Relaxed crystal structures

K2NiPdF6 (P4/mmm), relaxed in r2SCAN+U:
{"group": "P4/mmm", "cell": {"a": 4.157, "c": 8.257}, "sites": [["Ni", "1a", 0, 0, 0], ["Pd", "1b", 0, 0, 0.5], ["K", "2h", 0.5, 0.5, 0.2416], ["F", "2f", 0, 0.5, 0], ["F", "2e", 0, 0.5, 0.5], ["F", "2g", 0, 0, 0.2365]]}

K2NiPdF6 (P4/mmm), relaxed in r2SCAN+U:
{"group": "P4/mmm", "cell": {"a": 5.841, "c": 4.165}, "sites": [["Ni", "1a", 0, 0, 0], ["Pd", "1c", 0.5, 0.5, 0], ["K", "2e", 0, 0.5, 0.5], ["F", "1b", 0, 0, 0.5], ["F", "1d", 0.5, 0.5, 0.5], ["F", "4j", 0.2389, 0.2389, 0]]}

KNiCoF6 (Pmmm), relaxed in r2SCAN+U:
{"group": "Pmmm", "cell": {"a": 5.517, "b": 5.548, "c": 3.944}, "sites": [["Ni", "1a", 0, 0, 0], ["Co", "1f", 0.5, 0.5, 0], ["K", "1g", 0, 0.5, 0.5], ["F", "1c", 0, 0, 0.5], ["F", "1h", 0.5, 0.5, 0.5], ["F", "4y", 0.253, 0.2626, 0]]}

KNiCoF6 (P2/m), relaxed in r2SCAN+U:
{"group": "P2/m", "cell": {"a": 5.558, "b": 3.951, "c": 5.509, "beta": 90.49}, "sites": [["Ni", "1a", 0, 0, 0], ["Co", "1g", 0.5, 0, 0.5], ["K", "1f", 0, 0.5, 0.5], ["F", "1b", 0, 0.5, 0], ["F", "1h", 0.5, 0.5, 0.5], ["F", "2m", 0.2644, 0, 0.259], ["F", "2m", 0.7622, 0, 0.2702]]}

K2Ni3F9 (P-3m1), relaxed in r2SCAN+U:
{"group": "P-3m1", "cell": {"a": 5.544, "c": 6.803}, "sites": [["K", "2d", "1/3", "2/3", 0.1776], ["Ni", "1a", 0, 0, 0], ["Ni", "2d", "1/3", "2/3", 0.6633], ["F", "3f", 0.5, 0, 0.5], ["F", "6i", 0.1701, 0.8299, 0.8391]]}

AgNiF3 (Cmcm), relaxed in r2SCAN+U:
{"group": "Cmcm", "cell": {"a": 3.009, "b": 10.575, "c": 7.586}, "sites": [["Ni", "4a", 0, 0, 0], ["Ag", "4c", 0, 0.2548, 0.25], ["F", "4c", 0, 0.9455, 0.25], ["F", "8f", 0, 0.6245, 0.0435]]}

AgNiF3 (Pnma), relaxed in r2SCAN+U:
{"group": "Pbnm", "cell": {"a": 5.559, "b": 5.563, "c": 7.86}, "sites": [["Ni", "4b", 0.5, 0, 0], ["Ag", "4c", 0.9935, 0.0321, 0.25], ["F", "4c", 0.0741, 0.4872, 0.25], ["F", "8d", 0.7114, 0.2884, 0.038]]}

KAgNi2F6 (Fm-3m), relaxed in r2SCAN+U:
{"group": "Fm-3m", "cell": {"a": 7.952}, "sites": [["K", "4a", 0, 0, 0], ["Ag", "4b", 0.5, 0.5, 0.5], ["Ni", "8c", 0.25, 0.25, 0.25], ["F", "24d", 0, 0.25, 0.25]]}

KAgNi2F6 (Pmn21), relaxed in r2SCAN+U:
{"group": "Pmn2_1", "cell": {"a": 7.944, "b": 5.619, "c": 5.621}, "sites": [["Ag", "2a", 0, 0.7731, 0.997], ["K", "2a", 0, 0.2597, 0.5029], ["Ni", "4b", 0.7504, 0.7484, 0.5018], ["F", "2a", 0, 0.2402, 0.0393], ["F", "2a", 0, 0.7451, 0.4402], ["F", "4b", 0.77, 0.0183, 0.7335], ["F", "4b", 0.7188, 0.4692, 0.2828]]}

KAgNi2F6 (Pmc21), relaxed in r2SCAN+U:
{"group": "Pmc2_1", "cell": {"a": 7.928, "b": 5.625, "c": 5.608}, "sites": [["Ag", "2a", 0, 0.75, 0.025], ["K", "2b", 0.5, 0.7526, 1.0011], ["Ni", "4c", 0.7534, 0.2484, 0.0124], ["F", "2a", 0, 0.8072, 0.5059], ["F", "2b", 0.5, 0.7139, 0.5126], ["F", "4c", 0.7793, 0.4793, 0.2833], ["F", "4c", 0.7318, 0.0183, 0.7441]]}
